Relaxed surfaces of SiCs2F6 (Fm-3m)

Miller indices refer to the conventional cell with roughly a = 8.9 Å. A slab's termination, or an adsorbate's site, needn't be the most stable one. Unless it was free, the lattice is the bulk crystal's, which may come from another functional.

A (111) slab (6 Cs, 18 F and 3 Si atoms), relaxed in r2SCAN:
27
Lattice="6.282 0 0 -3.141 5.4404 0 0 0 29.2031" pbc="T T F"
Cs 3.141 1.813 8.268
F 0 1.396 8.488
F -1.932 4.742 8.488
F 1.932 4.742 8.488
Si 0 0 9.445
F 1.202 0.694 10.443
F 5.08 0.694 10.443
F 3.141 4.052 10.443
Cs 0 3.627 10.762
Cs 0 0 13.31
F -1.202 2.933 13.62
F 1.202 2.933 13.62
F 0 5.015 13.62
Si 0 3.627 14.602
F 0 2.239 15.583
F -1.202 4.321 15.583
F 1.202 4.321 15.583
Cs 3.141 1.813 15.893
Cs 0 3.627 18.442
F 1.939 1.119 18.76
F 4.343 1.119 18.76
F 3.141 3.202 18.76
Si 3.141 1.813 19.758
F 3.141 0.417 20.715
F 1.932 2.512 20.715
F 4.35 2.512 20.715
Cs 0 0 20.935

A (331) slab (12 Cs, 36 F and 6 Si atoms), relaxed in r2SCAN:
54
Lattice="6.282 0 0 3.141 13.6913 0 0 0 28.9101" pbc="T T F"
F 4.361 13.58 8.316
F 8.203 13.58 8.316
Cs 3.141 2.224 8.91
F 6.282 1.802 9.132
Si 6.282 0.132 9.443
Cs 6.282 11.788 9.848
F 3.141 12.168 9.845
F 1.932 4.778 10.275
F 4.35 4.778 10.275
F 1.204 0.388 10.654
F 5.078 0.388 10.654
Cs 6.282 7.089 10.929
F 3.141 6.719 11.047
Si 3.141 5.067 11.421
F 3.141 3.413 11.834
Cs 6.282 2.904 12.015
F 5.084 9.821 12.131
F 7.48 9.821 12.131
F 1.939 5.346 12.606
F 4.343 5.346 12.606
F 6.282 11.748 12.938
Cs 3.141 12.301 12.938
Si 6.282 10.089 13.305
F 6.282 8.429 13.685
Cs 3.141 7.945 13.932
F 1.201 1.178 14.431
F 5.081 1.178 14.431
F 5.081 10.352 14.479
F 7.483 10.352 14.479
Cs 3.141 3.585 14.979
F 6.282 3.101 15.225
Si 6.282 1.44 15.605
Cs 6.282 12.919 15.973
F 3.141 13.473 15.972
F 1.939 6.184 16.304
F 4.343 6.184 16.304
F 1.198 1.709 16.779
F 5.084 1.709 16.779
Cs 6.282 8.626 16.895
F 3.141 8.117 17.076
Si 3.141 6.463 17.489
F 3.141 4.81 17.863
Cs 6.282 4.44 17.981
F 5.078 11.141 18.257
F 7.486 11.141 18.257
F 1.932 6.752 18.635
F 4.35 6.752 18.635
F 6.282 13.053 19.065
Cs 3.141 13.433 19.062
Si 6.282 11.398 19.468
F 6.282 9.728 19.778
Cs 3.141 9.306 20
F 5.062 11.641 20.594
F 7.502 11.641 20.594

A (551) slab (18 Cs, 54 F and 9 Si atoms), relaxed in r2SCAN:
81
Lattice="6.282 0 0 3.141 22.4313 0 0 0 28.7119" pbc="T T F"
F 1.22 0.015 8.335
F 5.062 0.015 8.335
Cs 3.141 2.272 9.145
F 6.282 1.839 9.338
Si 6.282 0.146 9.481
F 1.919 13.463 9.516
F 4.363 13.463 9.516
Cs 6.282 20.509 9.682
F 3.141 20.892 9.718
Cs 6.282 15.731 10.304
F 3.141 15.323 10.445
F 1.204 0.282 10.711
F 5.078 0.282 10.711
Si 3.141 13.638 10.653
F 1.931 4.689 10.752
F 4.351 4.689 10.752
Cs 6.282 11.587 10.974
F 3.141 11.96 10.952
F 3.141 6.545 11.709
Cs 6.282 6.902 11.671
F 5.083 18.341 11.77
F 7.481 18.341 11.77
Si 3.141 4.862 11.92
F 1.938 13.819 11.878
F 4.344 13.819 11.878
F 3.141 3.178 12.171
Cs 6.282 2.641 12.315
F 6.282 20.183 12.756
Cs 3.141 20.728 12.813
Si 6.282 18.496 12.964
F 1.939 5.027 13.126
F 4.343 5.027 13.126
F 5.085 9.5 13.163
F 7.479 9.5 13.163
F 6.282 16.808 13.184
Cs 3.141 16.304 13.381
Cs 3.141 11.879 14.022
F 6.282 11.359 14.108
F 5.081 18.646 14.158
F 7.483 18.646 14.158
Si 6.282 9.676 14.356
F 1.201 0.706 14.554
F 5.081 0.706 14.554
F 6.282 7.993 14.604
Cs 3.141 7.473 14.69
Cs 3.141 3.049 15.331
F 6.282 2.545 15.528
F 5.085 9.853 15.549
F 7.479 9.853 15.549
F 4.343 14.325 15.585
F 8.221 14.325 15.585
Si 6.282 0.856 15.748
Cs 6.282 21.056 15.898
F 3.141 21.601 15.956
Cs 6.282 16.711 16.397
F 3.141 16.174 16.541
F 1.938 5.534 16.834
F 4.344 5.534 16.834
Si 3.141 14.491 16.792
F 1.199 1.011 16.942
F 5.083 1.011 16.942
Cs 6.282 12.451 17.041
F 3.141 12.807 17.003
Cs 6.282 7.766 17.737
F 3.141 7.393 17.76
F 4.351 14.663 17.96
F 8.213 14.663 17.96
F 5.078 19.07 18.001
F 7.486 19.07 18.001
Si 3.141 5.715 18.058
F 3.141 4.029 18.267
Cs 6.282 3.621 18.408
F 6.282 20.892 18.993
Cs 3.141 21.275 19.03
F 1.919 5.89 19.196
F 4.363 5.89 19.196
Si 6.282 19.207 19.231
F 6.282 17.514 19.374
Cs 3.141 17.08 19.567
F 5.062 19.337 20.377
F 7.502 19.337 20.377

A (110) slab (8 Cs, 24 F and 4 Si atoms), relaxed in r2SCAN:
36
Lattice="6.282 0 0 0 8.8841 0 0 0 28.2064" pbc="T T F"
F 1.22 0 8.333
F 5.062 0 8.333
Cs 3.141 2.09 9.438
Cs 3.141 6.794 9.438
Si 0 0 9.486
F 0 1.7 9.533
F 0 7.185 9.533
F 1.204 0 10.724
F 5.078 0 10.724
F 1.942 4.442 11.255
F 4.34 4.442 11.255
F 3.141 2.741 12.463
Si 3.141 4.442 12.46
F 3.141 6.143 12.463
Cs 0 2.216 12.574
Cs 0 6.669 12.574
F 1.94 4.442 13.662
F 4.342 4.442 13.662
F 1.201 0 14.544
F 5.081 0 14.544
Cs 3.141 2.226 15.632
Cs 3.141 6.658 15.632
Si 0 0 15.747
F 0 1.701 15.744
F 0 7.183 15.744
F 1.199 0 16.952
F 5.083 0 16.952
F 1.937 4.442 17.483
F 4.345 4.442 17.483
F 3.141 2.743 18.674
Si 3.141 4.442 18.72
F 3.141 6.142 18.674
Cs 0 2.352 18.769
Cs 0 6.532 18.769
F 1.921 4.442 19.873
F 4.361 4.442 19.873
